Relaxed structures from a DFT study of interstitial H in amorphous In-Ga oxide (In:Ga = 2:1)

They can include metastable forms and reference structures, such as a clean host or a free molecule. Learned potentials proposed many of the starting structures, and made any amorphous part.

A periodic cell (Ga24HIn48O108, charge -1), relaxed in HSE06:
181
Lattice="13.2038 0 0 0 13.2038 0 0 0 13.2038" pbc="T T T"
O 11.113 2.913 0.003
In 1.846 1.626 0.102
In 3.956 5.418 0.076
O 8.275 7.395 0.074
In 7.191 9.097 0.165
In 7.429 5.431 0.258
O 0.258 5.504 0.256
O 8.92 0.597 0.4
In 5.401 2.331 0.467
Ga 4.644 10.882 0.625
O 5.643 4.344 0.717
O 10.37 5.646 0.682
O 2.857 10.376 0.713
H 1.553 4.181 0.827
In 10.211 7.67 0.759
O 2.373 3.659 0.924
In 12.438 10.123 0.922
Ga 12.409 1.856 0.972
O 8.443 3.725 0.985
O 12.156 8.119 1.104
Ga 1.841 11.905 1.108
In 10.459 12.563 1.053
Ga 2.808 8.636 1.321
O 6.385 0.701 1.491
O 2.467 0.2 1.987
O 6.669 6.498 2.014
In 13.181 6.561 2.021
O 4.294 2.178 2.248
In 10.1 4.235 2.223
O 3.789 5.312 2.226
O 0.585 11.138 2.185
O 7.256 9.391 2.284
O 11.755 0.541 2.389
O 11.095 10.895 2.372
O 4.972 11.277 2.401
O 1.388 8.184 2.451
O 11.942 3.026 2.567
O 8.892 12.343 2.615
In 8.038 0.973 2.712
Ga 3.042 3.522 2.74
O 9.581 8.233 2.722
O 4.056 8.415 2.668
In 4.692 0.116 2.781
Ga 5.576 5.271 2.838
In 9.113 10.338 2.93
Ga 7.918 7.416 3.02
O 11.672 5.561 3.087
O 1.267 5.526 3.347
O 9.428 2.342 3.373
O 1.532 2.629 3.464
O 8.864 5.728 3.528
In 2.977 6.8 3.603
In 12.41 12.075 3.595
Ga 1.983 0.884 3.712
O 6.665 4.035 3.659
In 5.513 9.623 3.68
Ga 11.115 1.68 3.797
In 13.165 4.03 4.089
O 6.297 0.69 4.197
In 0.894 9.296 4.177
O 3.89 3.524 4.447
O 4.807 6.116 4.377
O 3.488 0.191 4.547
O 7.06 8.093 4.573
In 10.652 6.453 4.65
O 0.752 13.161 4.707
In 5.697 2.593 4.812
O 11.175 0.026 4.939
Ga 8.001 4.638 4.913
O 12.356 7.92 4.923
O 12.589 10.478 4.871
O 9.664 10.369 4.964
O 6.646 10.978 5.009
O 2.454 10.329 5.069
O 12.033 2.527 5.266
O 2.011 7.723 5.251
Ga 11.228 9.323 5.555
Ga 6.746 12.714 5.618
O 12.192 5.248 5.702
Ga 5.721 7.025 5.662
O 4.838 8.679 5.675
O 8.378 0.34 5.918
O 7.487 3.047 5.911
O 9.57 4.987 5.875
In 7.906 9.509 5.935
O 1.461 4.61 6.024
O 9.825 7.91 6.005
In 0.47 6.622 6.122
In 2.486 12.175 6.086
In 3.512 4.411 6.217
O 7.122 5.842 6.163
In 9.931 12.172 6.276
In 12.69 0.677 6.355
Ga 3.174 9.111 6.374
In 11.079 3.857 6.828
O 4.945 2.902 6.881
O 4.693 5.922 7.018
Ga 8.272 1.851 7.131
O 11.225 10.166 7.208
O 8.48 11.065 7.339
O 5.936 13.148 7.256
O 3.087 0.549 7.406
In 8.903 6.568 7.444
O 3.324 10.688 7.447
O 0.735 12.339 7.402
O 0.675 1.894 7.531
O 10.044 2.234 7.531
Ga 1.1 3.669 7.576
Ga 4.695 1.245 7.748
In 6.259 4.521 7.773
O 2.651 8.021 7.831
O 7.716 8.464 7.769
O 11.267 12.928 7.783
O 0.047 7.03 8.09
O 2.683 4.286 8.361
O 10.255 5.075 8.392
O 12.732 4.061 8.45
In 9.682 9.588 8.505
In 12.52 11.256 8.529
O 7.45 3.03 8.58
O 8.242 0.56 8.696
In 3.757 6.451 8.806
In 7.17 11.947 8.838
In 1.598 0.469 8.888
O 7.554 5.778 8.903
O 10.108 7.643 9.139
Ga 1.235 8.089 9.091
O 5.73 10.427 9.067
Ga 3.911 10.722 9.146
In 10.248 1.03 9.248
In 11.858 6.022 9.376
Ga 6.794 8.884 9.386
O 0.585 9.767 9.522
O 4.794 1.758 9.58
O 5.055 4.901 9.636
O 5.279 7.702 9.691
In 8.874 4.404 9.877
O 8.238 10.329 9.902
O 11.093 10.387 9.917
O 3.105 12.351 9.903
Ga 13.17 3.022 10.025
In 7.057 1.723 10.142
O 1.654 2.226 10.147
In 3.5 3.41 10.219
O 0.168 12.474 10.231
O 11.993 1.687 10.285
O 2.419 7.16 10.284
O 9.151 2.484 10.644
Ga 6.355 6.169 10.559
O 6.436 12.929 10.641
O 12.976 7.26 10.714
O 7.584 7.792 10.731
O 3.271 9.883 10.668
O 12.965 4.588 10.95
Ga 9.374 7.362 10.882
O 10.294 12.876 10.852
O 10.29 5.695 11.019
In 12.224 9.116 11.101
In 4.372 0.173 11.186
In 1.611 11.119 11.168
Ga 12.052 0.1 11.317
O 7.508 4.94 11.436
In 9.59 10.934 11.412
In 4.101 8.188 11.535
O 2.854 4.746 11.657
In 1.255 6.095 11.721
O 10.328 8.548 11.935
O 5.336 6.573 12.148
O 6.878 1.842 12.226
O 3.78 1.872 12.28
O 0.388 9.953 12.392
In 11.64 4.812 12.543
O 1.915 12.637 12.633
In 9.073 2.439 12.714
O 7.98 10.97 12.825
O 5.012 12.401 12.923
In 7.104 12.889 12.863
O 5.233 9.386 12.962
O 10.934 10.989 12.951
O 12.092 0.273 13.105
O 2.813 7.377 13.151

A periodic cell (Ga24In48O108), relaxed in r2SCAN:
180
Lattice="13.2038 0 0 0 13.2038 0 0 0 13.2038" pbc="T T T"
In 4.123 5.532 0.03
In 2.13 1.369 0.098
In 7.295 9.156 0.114
O 11.145 2.984 0.194
O 0.077 5.769 0.191
In 7.63 5.419 0.314
In 5.394 2.368 0.367
O 8.886 0.68 0.557
Ga 4.676 10.867 0.599
O 10.161 5.624 0.728
O 2.909 10.275 0.711
O 5.738 4.347 0.762
In 12.351 10.13 0.78
In 10.272 7.655 1.021
O 1.189 2.89 1.149
O 8.426 3.597 1.058
Ga 12.6 2.149 1.16
Ga 1.831 11.731 1.152
Ga 2.881 8.551 1.303
In 10.331 12.608 1.253
O 6.291 0.822 1.529
O 12.153 8.214 1.493
O 3.779 2.104 1.702
O 6.672 6.388 2.032
O 2.345 0.019 2.082
O 3.655 5.118 2.055
In 0.026 6.497 2.075
O 0.536 10.955 2.187
O 11.808 0.534 2.323
In 10.104 4.162 2.273
O 7.243 9.353 2.254
O 10.95 10.833 2.254
O 4.98 11.254 2.385
Ga 2.616 3.45 2.534
O 1.499 8.03 2.453
O 4.163 8.288 2.609
In 4.625 0.108 2.716
In 7.981 1.087 2.744
Ga 5.538 5.002 2.712
O 11.949 3.006 2.754
O 8.814 12.399 2.791
O 9.52 8.169 2.924
In 9.002 10.338 3.006
O 11.666 5.557 3.081
Ga 7.875 7.296 3.095
O 1.36 5.252 3.252
O 9.444 2.353 3.475
In 2.984 6.699 3.509
O 6.704 3.861 3.611
O 8.857 5.631 3.552
In 12.409 12.022 3.555
In 5.511 9.585 3.677
Ga 1.969 0.796 3.792
O 1.5 2.534 3.786
Ga 11.113 1.629 3.877
O 3.97 3.34 4.104
In 0.852 9.239 4.1
O 6.296 0.598 4.178
In 13.172 3.979 4.252
O 4.766 5.9 4.314
O 3.54 0.162 4.542
O 7.036 8.025 4.611
In 10.66 6.444 4.657
O 12.559 10.443 4.839
O 0.759 13.027 4.757
In 5.717 2.473 4.852
Ga 8.026 4.505 4.898
O 11.206 13.187 4.913
O 12.376 7.891 4.964
O 2.425 10.251 5.034
O 9.692 10.347 4.999
O 6.708 10.901 5.004
O 2.025 7.628 5.171
O 12.006 2.484 5.383
Ga 5.674 6.917 5.592
O 4.785 8.564 5.608
Ga 11.248 9.299 5.601
Ga 6.809 12.656 5.607
O 12.23 5.252 5.738
In 3.575 4.404 5.807
O 8.426 0.318 5.936
O 7.497 2.97 5.931
O 9.582 4.931 5.896
O 9.823 7.876 6.045
In 7.963 9.445 5.983
O 1.544 4.622 6.074
O 7.09 5.745 6.111
In 2.498 12.091 6.091
In 0.517 6.638 6.209
Ga 3.131 9.004 6.33
In 9.974 12.143 6.309
In 12.746 0.68 6.387
O 4.856 2.89 6.808
In 11.129 3.885 6.929
O 4.654 5.822 6.944
Ga 8.322 1.817 7.175
O 6.002 13.136 7.243
In 8.809 6.481 7.342
O 11.244 10.156 7.258
O 3.121 0.462 7.394
O 3.363 10.586 7.399
O 8.501 11.035 7.375
O 0.775 12.337 7.436
O 0.78 1.917 7.535
O 10.062 2.287 7.624
Ga 4.713 1.202 7.707
Ga 1.205 3.694 7.658
In 6.193 4.45 7.785
O 2.593 7.916 7.79
O 11.3 12.96 7.801
O 7.87 8.438 7.871
O 0.009 7.066 8.125
O 10.257 5.252 8.429
O 12.765 4.074 8.476
O 7.473 3.03 8.573
O 2.646 4.361 8.589
In 9.725 9.623 8.635
In 12.563 11.303 8.559
O 8.329 0.554 8.748
In 3.722 6.325 8.757
In 1.637 0.478 8.921
O 7.519 5.771 8.889
In 7.244 11.941 8.875
O 5.783 10.411 9.074
Ga 3.944 10.684 9.095
Ga 1.258 8.035 9.162
In 10.348 1.075 9.329
Ga 6.825 8.871 9.417
O 4.877 1.708 9.519
In 11.889 6.073 9.47
O 0.603 9.755 9.493
O 5.332 7.655 9.622
O 10.48 7.937 9.642
O 5.085 4.857 9.696
In 8.905 4.5 9.916
O 3.147 12.301 9.862
O 8.325 10.425 10.044
O 11.136 10.626 9.991
In 7.106 1.733 10.137
Ga 0.02 3.037 10.08
O 1.694 2.203 10.205
O 12.085 1.683 10.329
In 3.533 3.36 10.312
O 2.52 7.094 10.311
O 0.228 12.497 10.315
Ga 6.402 6.174 10.538
O 3.279 9.847 10.608
O 9.222 2.584 10.659
O 13.15 7.276 10.707
O 6.535 12.9 10.692
O 7.654 7.844 10.757
In 12.182 9.065 10.937
O 12.963 4.598 11.001
In 4.468 0.088 11.099
O 10.298 5.805 11.136
In 1.614 11.061 11.148
O 10.329 13.17 11.118
Ga 9.435 7.54 11.226
O 7.536 4.958 11.48
In 4.162 8.198 11.459
In 9.763 11.158 11.52
Ga 12.213 0.159 11.563
In 1.327 6.041 11.773
O 2.865 4.596 11.902
O 3.866 1.861 12.084
O 5.454 6.658 12.134
O 6.945 1.848 12.221
O 10.448 8.861 12.267
O 0.368 9.852 12.337
In 11.587 4.871 12.589
In 9.141 2.437 12.713
O 2.125 12.489 12.688
O 5.347 9.464 12.842
O 11.44 11.744 12.875
In 7.132 12.922 12.905
O 13.132 0.968 12.98
O 8.231 11.078 13.02
O 5.05 12.434 12.955
O 2.888 7.362 13.099
O 8.424 7.452 13.195
